Relaxed structures from a DFT study of the etch step *CuCl + *Cl → CuCl2(g) (the Cu is an adatom, and takes Cl from the terrace) on Cu(100) with 1.0 Cl per nm² on its terrace

They can include metastable forms and reference structures, such as a clean host or a free molecule. Learned potentials proposed many of the starting structures, and made any amorphous part.

A slab (2 Cl and 65 Cu atoms), relaxed in r2SCAN+rVV10 with the first 32 atoms held:
67
Lattice="10.07 0 0 0 10.07 0 0 0 20" pbc="T T F"
Cu 1.259 1.259 6
Cu 3.776 1.259 6
Cu 6.294 1.259 6
Cu 8.811 1.259 6
Cu 1.259 3.776 6
Cu 3.776 3.776 6
Cu 6.294 3.776 6
Cu 8.811 3.776 6
Cu 1.259 6.294 6
Cu 3.776 6.294 6
Cu 6.294 6.294 6
Cu 8.811 6.294 6
Cu 1.259 8.811 6
Cu 3.776 8.811 6
Cu 6.294 8.811 6
Cu 8.811 8.811 6
Cu 0 0 7.78
Cu 2.518 0 7.78
Cu 5.035 0 7.78
Cu 7.552 0 7.78
Cu 0 2.518 7.78
Cu 2.518 2.518 7.78
Cu 5.035 2.518 7.78
Cu 7.552 2.518 7.78
Cu 0 5.035 7.78
Cu 2.518 5.035 7.78
Cu 5.035 5.035 7.78
Cu 7.552 5.035 7.78
Cu 0 7.552 7.78
Cu 2.518 7.552 7.78
Cu 5.035 7.552 7.78
Cu 7.552 7.552 7.78
Cu 6.276 1.241 9.586
Cu 1.274 1.251 9.586
Cu 3.775 1.251 9.582
Cu 8.811 1.263 9.557
Cu 1.259 3.776 9.56
Cu 3.778 3.777 9.56
Cu 6.294 3.773 9.551
Cu 8.812 3.779 9.574
Cu 1.271 6.307 9.585
Cu 3.779 6.298 9.571
Cu 6.296 6.318 9.611
Cu 8.798 6.302 9.583
Cu 1.273 8.816 9.579
Cu 3.782 8.809 9.556
Cu 6.292 8.8 9.601
Cu 8.799 8.8 9.576
Cu 7.568 0.039 11.306
Cu 10.052 0.004 11.287
Cu 0 2.515 11.303
Cu 2.522 2.547 11.302
Cu 5.039 2.527 11.306
Cu 7.55 2.507 11.307
Cu 0.01 5.031 11.293
Cu 2.517 5.029 11.303
Cu 5.015 4.994 11.333
Cu 7.559 4.976 11.304
Cu 0.02 7.555 11.3
Cu 2.475 0.042 11.365
Cu 5.061 0.03 11.358
Cu 2.487 7.526 11.36
Cu 5.012 7.516 11.357
Cu 7.61 7.608 11.431
Cu 6.298 6.182 12.928
Cl 3.753 8.9 13.005
Cl 7.658 7.668 13.794

A slab (2 Cl and 65 Cu atoms), relaxed in r2SCAN+rVV10 with the first 32 atoms held:
67
Lattice="10.07 0 0 0 10.07 0 0 0 20" pbc="T T F"
Cu 1.259 1.259 6
Cu 3.776 1.259 6
Cu 6.294 1.259 6
Cu 8.811 1.259 6
Cu 1.259 3.776 6
Cu 3.776 3.776 6
Cu 6.294 3.776 6
Cu 8.811 3.776 6
Cu 1.259 6.294 6
Cu 3.776 6.294 6
Cu 6.294 6.294 6
Cu 8.811 6.294 6
Cu 1.259 8.811 6
Cu 3.776 8.811 6
Cu 6.294 8.811 6
Cu 8.811 8.811 6
Cu 0 0 7.78
Cu 2.518 0 7.78
Cu 5.035 0 7.78
Cu 7.552 0 7.78
Cu 0 2.518 7.78
Cu 2.518 2.518 7.78
Cu 5.035 2.518 7.78
Cu 7.552 2.518 7.78
Cu 0 5.035 7.78
Cu 2.518 5.035 7.78
Cu 5.035 5.035 7.78
Cu 7.552 5.035 7.78
Cu 0 7.552 7.78
Cu 2.518 7.552 7.78
Cu 5.035 7.552 7.78
Cu 7.552 7.552 7.78
Cu 1.27 1.271 9.585
Cu 3.769 1.269 9.579
Cu 6.273 1.273 9.587
Cu 8.808 1.26 9.557
Cu 1.27 3.767 9.58
Cu 3.771 3.771 9.568
Cu 6.268 3.779 9.575
Cu 8.8 3.789 9.557
Cu 1.274 6.271 9.588
Cu 3.78 6.264 9.575
Cu 6.301 6.301 9.611
Cu 8.805 6.32 9.582
Cu 1.261 8.806 9.557
Cu 3.79 8.8 9.556
Cu 6.319 8.805 9.58
Cu 8.814 8.813 9.59
Cu 0.012 0.011 11.297
Cu 7.552 0.067 11.313
Cu 7.553 2.536 11.302
Cu 10.03 2.522 11.294
Cu 7.558 5.007 11.315
Cu 10.048 5.027 11.287
Cu 0.065 7.551 11.313
Cu 2.535 7.552 11.3
Cu 5.006 7.557 11.313
Cu 2.521 10.028 11.293
Cu 5.027 10.048 11.289
Cu 2.458 2.455 11.375
Cu 5.052 2.479 11.371
Cu 5.042 5.038 11.387
Cu 2.48 5.052 11.371
Cu 7.64 7.643 11.414
Cu 6.328 6.328 12.919
Cl 3.639 3.652 13.026
Cl 7.739 7.762 13.794

A slab (2 Cl and 65 Cu atoms), relaxed in r2SCAN+rVV10 with the first 32 atoms held:
67
Lattice="10.07 0 0 0 10.07 0 0 0 20" pbc="T T F"
Cu 1.259 1.259 6
Cu 3.776 1.259 6
Cu 6.294 1.259 6
Cu 8.811 1.259 6
Cu 1.259 3.776 6
Cu 3.776 3.776 6
Cu 6.294 3.776 6
Cu 8.811 3.776 6
Cu 1.259 6.294 6
Cu 3.776 6.294 6
Cu 6.294 6.294 6
Cu 8.811 6.294 6
Cu 1.259 8.811 6
Cu 3.776 8.811 6
Cu 6.294 8.811 6
Cu 8.811 8.811 6
Cu 0 0 7.78
Cu 2.518 0 7.78
Cu 5.035 0 7.78
Cu 7.552 0 7.78
Cu 0 2.518 7.78
Cu 2.518 2.518 7.78
Cu 5.035 2.518 7.78
Cu 7.552 2.518 7.78
Cu 0 5.035 7.78
Cu 2.518 5.035 7.78
Cu 5.035 5.035 7.78
Cu 7.552 5.035 7.78
Cu 0 7.552 7.78
Cu 2.518 7.552 7.78
Cu 5.035 7.552 7.78
Cu 7.552 7.552 7.78
Cu 1.259 1.261 9.559
Cu 3.783 1.259 9.571
Cu 6.292 1.265 9.555
Cu 8.804 1.256 9.583
Cu 1.255 3.775 9.55
Cu 3.8 3.778 9.609
Cu 6.284 3.776 9.601
Cu 8.795 3.758 9.588
Cu 1.261 6.294 9.574
Cu 3.784 6.278 9.583
Cu 6.282 6.281 9.575
Cu 8.815 6.293 9.558
Cu 1.259 8.811 9.56
Cu 3.789 8.822 9.585
Cu 6.298 8.825 9.578
Cu 8.802 8.827 9.589
Cu 0.031 0.005 11.303
Cu 0.012 2.521 11.304
Cu 2.479 2.494 11.334
Cu 2.46 5.037 11.304
Cu 10.06 5.033 11.304
Cu 7.591 5.05 11.308
Cu 7.554 7.534 11.286
Cu 2.512 7.56 11.295
Cu 5.037 7.575 11.3
Cu 10.065 7.553 11.302
Cu 2.513 10.067 11.303
Cu 5.001 2.495 11.356
Cu 7.584 2.545 11.359
Cu 5.089 5.094 11.428
Cu 5.009 10.042 11.359
Cu 7.594 10.026 11.367
Cu 3.668 3.779 12.928
Cl 6.407 1.235 13.007
Cl 5.162 5.131 13.791

A molecule (2 Cl and 1 Cu atoms, net moment 1 μB), relaxed in r2SCAN+rVV10:
3
pbc="F F F"
Cu 0 0.001 0.003
Cl -1.524 1.339 -0.147
Cl 1.524 -1.339 0.144

A slab (2 Cl and 65 Cu atoms), relaxed in r2SCAN+rVV10 with the first 32 atoms held:
67
Lattice="10.07 0 0 0 10.07 0 0 0 20" pbc="T T F"
Cu 1.259 1.259 6
Cu 3.776 1.259 6
Cu 6.294 1.259 6
Cu 8.811 1.259 6
Cu 1.259 3.776 6
Cu 3.776 3.776 6
Cu 6.294 3.776 6
Cu 8.811 3.776 6
Cu 1.259 6.294 6
Cu 3.776 6.294 6
Cu 6.294 6.294 6
Cu 8.811 6.294 6
Cu 1.259 8.811 6
Cu 3.776 8.811 6
Cu 6.294 8.811 6
Cu 8.811 8.811 6
Cu 0 0 7.78
Cu 2.518 0 7.78
Cu 5.035 0 7.78
Cu 7.552 0 7.78
Cu 0 2.518 7.78
Cu 2.518 2.518 7.78
Cu 5.035 2.518 7.78
Cu 7.552 2.518 7.78
Cu 0 5.035 7.78
Cu 2.518 5.035 7.78
Cu 5.035 5.035 7.78
Cu 7.552 5.035 7.78
Cu 0 7.552 7.78
Cu 2.518 7.552 7.78
Cu 5.035 7.552 7.78
Cu 7.552 7.552 7.78
Cu 1.26 1.255 9.569
Cu 3.78 1.261 9.589
Cu 6.275 1.269 9.582
Cu 8.803 1.267 9.568
Cu 1.259 3.776 9.572
Cu 3.789 3.757 9.584
Cu 6.294 3.776 9.605
Cu 8.8 3.796 9.583
Cu 1.258 6.297 9.569
Cu 3.785 6.285 9.569
Cu 6.312 6.284 9.583
Cu 8.808 6.291 9.59
Cu 1.259 8.811 9.569
Cu 3.774 8.814 9.57
Cu 6.294 8.811 9.576
Cu 8.814 8.808 9.571
Cu 7.559 0.007 11.299
Cu 10.064 0.007 11.305
Cu 2.473 2.517 11.311
Cu 7.568 2.504 11.312
Cu 10.062 2.515 11.299
Cu 0.045 5.035 11.312
Cu 2.527 5.038 11.299
Cu 5.021 5.048 11.314
Cu 2.524 7.545 11.305
Cu 5.028 7.545 11.299
Cu 0.013 7.564 11.3
Cu 7.552 7.594 11.318
Cu 5.035 10.028 11.319
Cu 2.505 10.058 11.3
Cu 5.003 2.491 11.404
Cu 7.584 5.06 11.405
Cu 6.294 3.771 13.116
Cl 4.882 2.219 13.697
Cl 7.701 5.326 13.7

A slab (2 Cl and 65 Cu atoms), relaxed in r2SCAN+rVV10 with the first 32 atoms held:
67
Lattice="10.07 0 0 0 10.07 0 0 0 20" pbc="T T F"
Cu 1.259 1.259 6
Cu 3.776 1.259 6
Cu 6.294 1.259 6
Cu 8.811 1.259 6
Cu 1.259 3.776 6
Cu 3.776 3.776 6
Cu 6.294 3.776 6
Cu 8.811 3.776 6
Cu 1.259 6.294 6
Cu 3.776 6.294 6
Cu 6.294 6.294 6
Cu 8.811 6.294 6
Cu 1.259 8.811 6
Cu 3.776 8.811 6
Cu 6.294 8.811 6
Cu 8.811 8.811 6
Cu 0 0 7.78
Cu 2.518 0 7.78
Cu 5.035 0 7.78
Cu 7.552 0 7.78
Cu 0 2.518 7.78
Cu 2.518 2.518 7.78
Cu 5.035 2.518 7.78
Cu 7.552 2.518 7.78
Cu 0 5.035 7.78
Cu 2.518 5.035 7.78
Cu 5.035 5.035 7.78
Cu 7.552 5.035 7.78
Cu 0 7.552 7.78
Cu 2.518 7.552 7.78
Cu 5.035 7.552 7.78
Cu 7.552 7.552 7.78
Cu 1.259 1.256 9.57
Cu 3.792 1.27 9.591
Cu 6.294 1.272 9.599
Cu 8.798 1.272 9.592
Cu 1.259 3.775 9.565
Cu 3.776 3.756 9.57
Cu 6.296 3.757 9.568
Cu 8.812 3.756 9.57
Cu 1.258 6.294 9.565
Cu 3.777 6.313 9.569
Cu 6.294 6.314 9.568
Cu 8.812 6.314 9.57
Cu 1.26 8.813 9.571
Cu 3.79 8.799 9.592
Cu 6.294 8.799 9.598
Cu 8.797 8.799 9.593
Cu 4.996 5.035 11.231
Cu 7.594 5.036 11.231
Cu 0.002 0 11.308
Cu 2.518 -0.001 11.307
Cu 5.027 -0.001 11.299
Cu 7.563 0.001 11.298
Cu 0.016 2.519 11.31
Cu 2.503 2.517 11.31
Cu 0.007 5.035 11.295
Cu 2.512 5.034 11.296
Cu 0.014 7.551 11.309
Cu 2.501 7.551 11.309
Cu 5.003 2.523 11.41
Cu 7.586 2.525 11.411
Cu 5.001 7.545 11.41
Cu 7.583 7.547 11.413
Cu 6.295 5.044 13.302
Cl 6.296 2.897 13.519
Cl 6.293 7.192 13.518

A slab (2 Cl and 65 Cu atoms), relaxed in r2SCAN+rVV10 with the first 32 atoms held:
67
Lattice="10.07 0 0 0 10.07 0 0 0 20" pbc="T T F"
Cu 1.259 1.259 6
Cu 3.776 1.259 6
Cu 6.294 1.259 6
Cu 8.811 1.259 6
Cu 1.259 3.776 6
Cu 3.776 3.776 6
Cu 6.294 3.776 6
Cu 8.811 3.776 6
Cu 1.259 6.294 6
Cu 3.776 6.294 6
Cu 6.294 6.294 6
Cu 8.811 6.294 6
Cu 1.259 8.811 6
Cu 3.776 8.811 6
Cu 6.294 8.811 6
Cu 8.811 8.811 6
Cu 0 0 7.78
Cu 2.518 0 7.78
Cu 5.035 0 7.78
Cu 7.552 0 7.78
Cu 0 2.518 7.78
Cu 2.518 2.518 7.78
Cu 5.035 2.518 7.78
Cu 7.552 2.518 7.78
Cu 0 5.035 7.78
Cu 2.518 5.035 7.78
Cu 5.035 5.035 7.78
Cu 7.552 5.035 7.78
Cu 0 7.552 7.78
Cu 2.518 7.552 7.78
Cu 5.035 7.552 7.78
Cu 7.552 7.552 7.78
Cu 1.259 1.257 9.571
Cu 3.79 1.271 9.592
Cu 6.294 1.27 9.598
Cu 8.797 1.271 9.592
Cu 1.259 3.776 9.566
Cu 3.776 3.757 9.57
Cu 6.293 3.756 9.568
Cu 8.812 3.757 9.57
Cu 1.259 6.295 9.565
Cu 3.777 6.313 9.57
Cu 6.294 6.312 9.569
Cu 8.811 6.314 9.57
Cu 1.259 8.815 9.571
Cu 3.79 8.8 9.591
Cu 6.294 8.797 9.599
Cu 8.797 8.799 9.592
Cu 4.996 5.033 11.235
Cu 7.592 5.033 11.233
Cu 0.001 0.001 11.308
Cu 2.518 0.001 11.307
Cu 7.562 -0.001 11.3
Cu 0.015 2.52 11.309
Cu 2.501 2.52 11.309
Cu 0.006 5.037 11.296
Cu 2.512 5.037 11.296
Cu 0.016 7.553 11.309
Cu 2.502 7.553 11.309
Cu 5.027 10.069 11.299
Cu 5.001 2.521 11.406
Cu 7.584 2.522 11.408
Cu 5.001 7.546 11.406
Cu 7.585 7.545 11.41
Cu 6.299 5.032 13.306
Cl 6.299 2.886 13.516
Cl 6.302 7.18 13.512
